Relaxed structures from a DFT study of AlCl3 adsorbed on Al-terminated θ-CuAl2(001) precovered with 15.7 Al per nm²

They can include metastable forms and reference structures, such as a clean host or a free molecule. Learned potentials proposed many of the starting structures, and made any amorphous part.

A slab (Al88Cl3Cu24), relaxed in rev-vdW-DF2 with the first 48 atoms held:
115
Lattice="12.0884 0 0 0 12.0884 0 0 0 27.5" pbc="T T F"
Al 3.979 0.957 6
Al 10.023 0.957 6
Al 0.957 2.065 6
Al 7.001 2.065 6
Al 5.088 3.979 6
Al 11.132 3.979 6
Al 2.065 5.088 6
Al 8.11 5.088 6
Al 3.979 7.001 6
Al 10.023 7.001 6
Al 0.957 8.11 6
Al 7.001 8.11 6
Al 5.088 10.023 6
Al 11.132 10.023 6
Al 2.065 11.132 6
Al 8.11 11.132 6
Cu 0 0 7.218
Cu 6.044 0 7.218
Cu 3.022 3.022 7.218
Cu 9.066 3.022 7.218
Cu 0 6.044 7.218
Cu 6.044 6.044 7.218
Cu 3.022 9.066 7.218
Cu 9.066 9.066 7.218
Al 2.065 0.957 8.435
Al 8.11 0.957 8.435
Al 5.088 2.065 8.435
Al 11.132 2.065 8.435
Al 0.957 3.979 8.435
Al 7.001 3.979 8.435
Al 3.979 5.088 8.435
Al 10.023 5.088 8.435
Al 2.065 7.001 8.435
Al 8.11 7.001 8.435
Al 5.088 8.11 8.435
Al 11.132 8.11 8.435
Al 0.957 10.023 8.435
Al 7.001 10.023 8.435
Al 3.979 11.132 8.435
Al 10.023 11.132 8.435
Cu 0 0 9.653
Cu 6.044 0 9.653
Cu 3.022 3.022 9.653
Cu 9.066 3.022 9.653
Cu 0 6.044 9.653
Cu 6.044 6.044 9.653
Cu 3.022 9.066 9.653
Cu 9.066 9.066 9.653
Al 9.995 0.935 10.825
Al 3.965 0.961 10.784
Al 0.944 2.078 10.813
Al 7.002 2.068 10.809
Al 5.039 4.034 10.842
Al 11.151 3.958 10.805
Al 8.105 5.101 10.778
Al 10.008 6.987 10.774
Al 1.007 8.066 10.828
Al 6.989 8.124 10.832
Al 5.111 10.006 10.834
Al 11.127 10.025 10.809
Al 2.074 11.144 10.775
Al 2.081 5.1 10.856
Al 3.972 7.002 10.871
Al 8.103 11.127 10.863
Cu 2.998 3.045 12.128
Cu 9.071 3.031 12.094
Cu 0.017 5.998 12.118
Cu 6.009 6.054 12.132
Cu 3.044 9.058 12.137
Cu 12.051 12.083 12.116
Cu 9.08 9.107 12.162
Cu 6.063 12.085 12.151
Al 5.113 2.143 12.982
Al 7.003 3.949 13.026
Al 11.213 8.108 12.959
Al 0.918 9.989 12.973
Al 3.882 11.231 13.028
Al 11.126 2.106 13.116
Al 9.968 5.129 13.055
Al 8.076 7.035 13.112
Al 1.914 1.049 13.184
Al 8.19 0.959 13.23
Al 0.998 4.024 13.322
Al 3.912 5.134 13.31
Al 2.046 6.995 13.344
Al 5.065 8.095 13.309
Al 7.008 10.03 13.286
Al 10.073 11.116 13.356
Al 5.874 0.243 14.735
Al 3.17 2.829 14.804
Al 6.193 5.837 14.789
Al 11.825 6.127 14.799
Al 2.835 9.295 14.771
Al 8.983 3.275 14.851
Al 9.431 8.77 14.865
Al 0.339 11.711 15.008
Al 0.11 8.918 15.344
Al 10.006 0.84 15.443
Al 5.964 3.104 15.383
Al 3.048 0.082 15.481
Al 0.3 2.337 15.452
Al 9.037 6.01 15.48
Al 6.871 8.348 15.499
Al 7.951 10.896 15.765
Al 4.417 7.506 16.038
Al 1.471 4.528 16.167
Al 4.963 10.243 16.166
Al 4.135 4.851 16.306
Al 1.8 7.174 16.334
Al 7.655 1.446 16.462
Al 10.532 10.563 16.634
Al 7.324 10.908 18.263
Cl 5.044 10.674 18.514
Cl 7.489 1.073 18.81
Cl 8.212 9.787 19.834

A slab (Al88Cl3Cu24), relaxed in rev-vdW-DF2 with the first 48 atoms held:
115
Lattice="12.0884 0 0 0 12.0884 0 0 0 27.5" pbc="T T F"
Al 3.979 0.957 6
Al 10.023 0.957 6
Al 0.957 2.065 6
Al 7.001 2.065 6
Al 5.088 3.979 6
Al 11.132 3.979 6
Al 2.065 5.088 6
Al 8.11 5.088 6
Al 3.979 7.001 6
Al 10.023 7.001 6
Al 0.957 8.11 6
Al 7.001 8.11 6
Al 5.088 10.023 6
Al 11.132 10.023 6
Al 2.065 11.132 6
Al 8.11 11.132 6
Cu 0 0 7.218
Cu 6.044 0 7.218
Cu 3.022 3.022 7.218
Cu 9.066 3.022 7.218
Cu 0 6.044 7.218
Cu 6.044 6.044 7.218
Cu 3.022 9.066 7.218
Cu 9.066 9.066 7.218
Al 2.065 0.957 8.435
Al 8.11 0.957 8.435
Al 5.088 2.065 8.435
Al 11.132 2.065 8.435
Al 0.957 3.979 8.435
Al 7.001 3.979 8.435
Al 3.979 5.088 8.435
Al 10.023 5.088 8.435
Al 2.065 7.001 8.435
Al 8.11 7.001 8.435
Al 5.088 8.11 8.435
Al 11.132 8.11 8.435
Al 0.957 10.023 8.435
Al 7.001 10.023 8.435
Al 3.979 11.132 8.435
Al 10.023 11.132 8.435
Cu 0 0 9.653
Cu 6.044 0 9.653
Cu 3.022 3.022 9.653
Cu 9.066 3.022 9.653
Cu 0 6.044 9.653
Cu 6.044 6.044 9.653
Cu 3.022 9.066 9.653
Cu 9.066 9.066 9.653
Al 3.954 0.948 10.793
Al 9.99 0.928 10.81
Al 0.976 2.062 10.838
Al 7.004 2.066 10.806
Al 11.173 3.939 10.792
Al 5.042 4.029 10.835
Al 8.113 5.109 10.761
Al 10.021 7.003 10.784
Al 1.007 8.083 10.838
Al 6.974 8.143 10.817
Al 11.138 10.029 10.814
Al 2.065 11.135 10.806
Al 2.087 5.092 10.861
Al 3.963 7.012 10.879
Al 5.09 10.02 10.86
Al 8.104 11.122 10.876
Cu 12.066 0.031 12.025
Cu 2.99 3 12.134
Cu 9.08 3.006 12.11
Cu 0.027 6.016 12.122
Cu 6.008 6.079 12.126
Cu 6.087 0.014 12.173
Cu 2.985 9.079 12.163
Cu 9.074 9.102 12.162
Al 5.128 2.17 12.957
Al 7.007 3.971 12.99
Al 10.005 5.1 13.03
Al 11.261 8.172 12.954
Al 11.159 2.072 13.107
Al 8.117 6.995 13.06
Al 3.914 11.215 13.071
Al 0.894 10.18 13.157
Al 1.852 0.971 13.306
Al 8.184 0.956 13.297
Al 1.016 4.012 13.314
Al 3.917 5.093 13.308
Al 2.08 6.978 13.322
Al 5.061 8.119 13.304
Al 7.029 10.028 13.319
Al 10.149 11.177 13.285
Al 6.201 5.846 14.737
Al 5.896 0.35 14.793
Al 3.201 2.774 14.802
Al 8.998 3.236 14.808
Al 11.866 6.131 14.766
Al 9.361 8.862 14.758
Al 2.83 9.239 14.805
Al 10.109 0.791 15.43
Al 0.371 2.263 15.442
Al 6.015 3.141 15.361
Al 9.127 5.953 15.422
Al 0.06 8.853 15.406
Al 5.339 9.912 15.538
Al 0.613 11.615 15.544
Al 3.271 12.057 15.574
Al 7.929 10.945 15.806
Al 4.489 7.448 16.045
Al 1.481 4.493 16.137
Al 7.243 7.926 16.09
Al 4.148 4.821 16.282
Al 1.837 7.128 16.333
Al 7.735 1.497 16.512
Al 10.505 10.537 16.605
Al 7.846 10.23 18.279
Cl 7.612 7.95 18.457
Cl 10.094 10.339 18.916
Cl 6.703 11.11 19.833

A slab (Al88Cl3Cu24), relaxed in rev-vdW-DF2 with the first 48 atoms held:
115
Lattice="12.0884 0 0 0 12.0884 0 0 0 27.5" pbc="T T F"
Al 3.979 0.957 6
Al 10.023 0.957 6
Al 0.957 2.065 6
Al 7.001 2.065 6
Al 5.088 3.979 6
Al 11.132 3.979 6
Al 2.065 5.088 6
Al 8.11 5.088 6
Al 3.979 7.001 6
Al 10.023 7.001 6
Al 0.957 8.11 6
Al 7.001 8.11 6
Al 5.088 10.023 6
Al 11.132 10.023 6
Al 2.065 11.132 6
Al 8.11 11.132 6
Cu 0 0 7.218
Cu 6.044 0 7.218
Cu 3.022 3.022 7.218
Cu 9.066 3.022 7.218
Cu 0 6.044 7.218
Cu 6.044 6.044 7.218
Cu 3.022 9.066 7.218
Cu 9.066 9.066 7.218
Al 2.065 0.957 8.435
Al 8.11 0.957 8.435
Al 5.088 2.065 8.435
Al 11.132 2.065 8.435
Al 0.957 3.979 8.435
Al 7.001 3.979 8.435
Al 3.979 5.088 8.435
Al 10.023 5.088 8.435
Al 2.065 7.001 8.435
Al 8.11 7.001 8.435
Al 5.088 8.11 8.435
Al 11.132 8.11 8.435
Al 0.957 10.023 8.435
Al 7.001 10.023 8.435
Al 3.979 11.132 8.435
Al 10.023 11.132 8.435
Cu 0 0 9.653
Cu 6.044 0 9.653
Cu 3.022 3.022 9.653
Cu 9.066 3.022 9.653
Cu 0 6.044 9.653
Cu 6.044 6.044 9.653
Cu 3.022 9.066 9.653
Cu 9.066 9.066 9.653
Al 3.978 0.947 10.794
Al 9.996 0.929 10.82
Al 0.951 2.08 10.815
Al 7.009 2.079 10.813
Al 5.046 4.033 10.837
Al 11.15 3.968 10.809
Al 8.105 5.108 10.774
Al 10.01 6.998 10.787
Al 1.006 8.067 10.836
Al 6.988 8.128 10.841
Al 5.106 10.01 10.834
Al 11.143 10.029 10.814
Al 2.085 11.127 10.78
Al 2.072 5.092 10.87
Al 3.973 6.998 10.877
Al 8.096 11.122 10.875
Cu 0.017 0.021 12.092
Cu 2.988 3.017 12.133
Cu 9.09 3.036 12.096
Cu 0 6.005 12.132
Cu 6.005 6.062 12.135
Cu 3.025 9.026 12.132
Cu 6.094 0.021 12.152
Cu 9.072 9.116 12.153
Al 5.144 2.193 12.963
Al 9.93 5.163 13.041
Al 11.238 8.154 12.966
Al 2.127 0.869 13.072
Al 11.172 2.101 13.063
Al 7.056 3.987 13.065
Al 0.944 10.066 13.061
Al 4.059 11.055 13.142
Al 8.027 7.09 13.179
Al 8.162 1.012 13.252
Al 1.004 4.016 13.339
Al 3.915 5.072 13.308
Al 2.059 6.938 13.305
Al 6.983 10.017 13.341
Al 10.094 11.183 13.252
Al 5.075 8.113 13.37
Al 5.854 0.364 14.774
Al 3.147 2.738 14.807
Al 6.14 5.878 14.76
Al 11.822 6.152 14.795
Al 9.391 8.892 14.76
Al 2.83 9.168 14.773
Al 9.023 3.267 14.931
Al 0.274 11.993 14.969
Al 9.853 0.764 15.446
Al 5.974 3.156 15.399
Al 0.104 8.967 15.398
Al 11.837 2.683 15.524
Al 9.076 6.015 15.498
Al 3.054 12.041 15.503
Al 5.155 10.071 15.72
Al 7.843 10.859 15.781
Al 7.217 8.003 16.033
Al 1.478 4.492 16.128
Al 4.52 7.516 16.203
Al 4.11 4.85 16.283
Al 1.841 7.125 16.273
Al 7.584 1.45 16.576
Al 10.511 10.583 16.596
Al 7.706 10.722 18.328
Cl 7.378 0.858 18.905
Cl 9.92 10.381 18.927
Cl 6.525 9.576 19.671

A slab (Al88Cl3Cu24), relaxed in rev-vdW-DF2 with the first 48 atoms held:
115
Lattice="12.0884 0 0 0 12.0884 0 0 0 27.5" pbc="T T F"
Al 3.979 0.957 6
Al 10.023 0.957 6
Al 0.957 2.065 6
Al 7.001 2.065 6
Al 5.088 3.979 6
Al 11.132 3.979 6
Al 2.065 5.088 6
Al 8.11 5.088 6
Al 3.979 7.001 6
Al 10.023 7.001 6
Al 0.957 8.11 6
Al 7.001 8.11 6
Al 5.088 10.023 6
Al 11.132 10.023 6
Al 2.065 11.132 6
Al 8.11 11.132 6
Cu 0 0 7.218
Cu 6.044 0 7.218
Cu 3.022 3.022 7.218
Cu 9.066 3.022 7.218
Cu 0 6.044 7.218
Cu 6.044 6.044 7.218
Cu 3.022 9.066 7.218
Cu 9.066 9.066 7.218
Al 2.065 0.957 8.435
Al 8.11 0.957 8.435
Al 5.088 2.065 8.435
Al 11.132 2.065 8.435
Al 0.957 3.979 8.435
Al 7.001 3.979 8.435
Al 3.979 5.088 8.435
Al 10.023 5.088 8.435
Al 2.065 7.001 8.435
Al 8.11 7.001 8.435
Al 5.088 8.11 8.435
Al 11.132 8.11 8.435
Al 0.957 10.023 8.435
Al 7.001 10.023 8.435
Al 3.979 11.132 8.435
Al 10.023 11.132 8.435
Cu 0 0 9.653
Cu 6.044 0 9.653
Cu 3.022 3.022 9.653
Cu 9.066 3.022 9.653
Cu 0 6.044 9.653
Cu 6.044 6.044 9.653
Cu 3.022 9.066 9.653
Cu 9.066 9.066 9.653
Al 9.995 0.936 10.825
Al 3.965 0.961 10.784
Al 0.944 2.078 10.814
Al 7.003 2.068 10.809
Al 5.039 4.033 10.842
Al 11.152 3.958 10.804
Al 8.105 5.1 10.778
Al 10.009 6.987 10.774
Al 1.008 8.066 10.829
Al 6.99 8.124 10.832
Al 5.111 10.006 10.834
Al 11.128 10.025 10.808
Al 2.075 11.145 10.774
Al 2.081 5.1 10.856
Al 3.972 7.002 10.872
Al 8.103 11.127 10.863
Cu 2.999 3.045 12.128
Cu 9.073 3.03 12.094
Cu 0.018 5.997 12.118
Cu 6.01 6.053 12.131
Cu 3.045 9.058 12.138
Cu 12.052 12.083 12.115
Cu 9.08 9.107 12.162
Cu 6.063 12.084 12.152
Al 5.113 2.141 12.982
Al 7.004 3.948 13.025
Al 11.215 8.108 12.958
Al 0.92 9.99 12.974
Al 3.881 11.232 13.028
Al 11.127 2.105 13.117
Al 9.97 5.128 13.056
Al 8.077 7.034 13.111
Al 1.914 1.049 13.184
Al 8.19 0.96 13.23
Al 0.999 4.024 13.321
Al 3.913 5.134 13.311
Al 2.047 6.995 13.346
Al 5.067 8.094 13.309
Al 7.009 10.028 13.287
Al 10.074 11.117 13.355
Al 5.875 0.243 14.737
Al 3.171 2.828 14.805
Al 6.196 5.835 14.789
Al 11.826 6.128 14.799
Al 2.835 9.295 14.773
Al 8.982 3.277 14.851
Al 9.431 8.774 14.862
Al 0.339 11.712 15.009
Al 0.11 8.919 15.343
Al 10.006 0.841 15.443
Al 5.966 3.103 15.381
Al 3.047 0.081 15.482
Al 0.301 2.339 15.454
Al 9.039 6.012 15.48
Al 6.873 8.345 15.5
Al 7.954 10.897 15.767
Al 4.417 7.502 16.034
Al 1.476 4.531 16.163
Al 4.966 10.24 16.164
Al 4.14 4.848 16.309
Al 1.798 7.176 16.339
Al 7.656 1.447 16.464
Al 10.535 10.564 16.633
Al 7.331 10.91 18.265
Cl 5.049 10.672 18.512
Cl 7.492 1.075 18.811
Cl 8.219 9.786 19.832

A slab (Al88Cl3Cu24), relaxed in rev-vdW-DF2 with the first 48 atoms held:
115
Lattice="12.0884 0 0 0 12.0884 0 0 0 27.5" pbc="T T F"
Al 3.979 0.957 6
Al 10.023 0.957 6
Al 0.957 2.065 6
Al 7.001 2.065 6
Al 5.088 3.979 6
Al 11.132 3.979 6
Al 2.065 5.088 6
Al 8.11 5.088 6
Al 3.979 7.001 6
Al 10.023 7.001 6
Al 0.957 8.11 6
Al 7.001 8.11 6
Al 5.088 10.023 6
Al 11.132 10.023 6
Al 2.065 11.132 6
Al 8.11 11.132 6
Cu 0 0 7.218
Cu 6.044 0 7.218
Cu 3.022 3.022 7.218
Cu 9.066 3.022 7.218
Cu 0 6.044 7.218
Cu 6.044 6.044 7.218
Cu 3.022 9.066 7.218
Cu 9.066 9.066 7.218
Al 2.065 0.957 8.435
Al 8.11 0.957 8.435
Al 5.088 2.065 8.435
Al 11.132 2.065 8.435
Al 0.957 3.979 8.435
Al 7.001 3.979 8.435
Al 3.979 5.088 8.435
Al 10.023 5.088 8.435
Al 2.065 7.001 8.435
Al 8.11 7.001 8.435
Al 5.088 8.11 8.435
Al 11.132 8.11 8.435
Al 0.957 10.023 8.435
Al 7.001 10.023 8.435
Al 3.979 11.132 8.435
Al 10.023 11.132 8.435
Cu 0 0 9.653
Cu 6.044 0 9.653
Cu 3.022 3.022 9.653
Cu 9.066 3.022 9.653
Cu 0 6.044 9.653
Cu 6.044 6.044 9.653
Cu 3.022 9.066 9.653
Cu 9.066 9.066 9.653
Al 9.992 0.923 10.82
Al 3.963 0.963 10.782
Al 0.949 2.07 10.823
Al 7.004 2.061 10.81
Al 11.159 3.947 10.797
Al 5.045 4.035 10.833
Al 8.107 5.098 10.77
Al 10.015 6.988 10.768
Al 1.014 8.065 10.832
Al 6.981 8.136 10.816
Al 5.108 10.014 10.836
Al 11.126 10.025 10.811
Al 2.072 11.143 10.778
Al 2.091 5.107 10.853
Al 3.983 7.016 10.888
Al 8.094 11.122 10.88
Cu 2.992 3.046 12.122
Cu 9.062 3.006 12.108
Cu 0.032 5.996 12.12
Cu 6.019 6.074 12.126
Cu 3.043 9.066 12.139
Cu 12.062 12.077 12.108
Cu 6.071 0.012 12.16
Cu 9.072 9.107 12.154
Al 5.108 2.166 12.968
Al 6.987 3.965 13.001
Al 8.13 6.988 13.04
Al 11.212 8.1 12.961
Al 0.915 9.984 12.985
Al 3.892 11.236 13.024
Al 11.125 2.078 13.13
Al 10.015 5.082 13.055
Al 1.921 1.042 13.195
Al 8.161 0.963 13.314
Al 0.997 4.007 13.318
Al 3.932 5.125 13.302
Al 2.073 6.999 13.332
Al 5.094 8.126 13.312
Al 6.987 10.011 13.333
Al 10.063 11.172 13.334
Al 5.849 0.29 14.745
Al 9.355 8.848 14.749
Al 3.182 2.825 14.811
Al 8.946 3.273 14.836
Al 6.229 5.877 14.762
Al 11.867 6.123 14.796
Al 2.857 9.306 14.782
Al 0.357 11.691 15.023
Al 0.356 2.309 15.45
Al 5.97 3.143 15.368
Al 9.098 6.008 15.428
Al 0.087 8.896 15.359
Al 3.081 0.049 15.492
Al 10.044 0.871 15.493
Al 7.939 10.952 15.744
Al 4.488 7.516 15.976
Al 7.138 8.121 16.031
Al 5.153 10.14 16.039
Al 1.48 4.518 16.185
Al 4.137 4.883 16.273
Al 1.854 7.166 16.295
Al 7.652 1.473 16.502
Al 10.498 10.556 16.584
Al 7.403 10.392 18.205
Cl 7.637 8.115 18.411
Cl 5.128 10.625 18.427
Cl 8.31 11.299 19.897
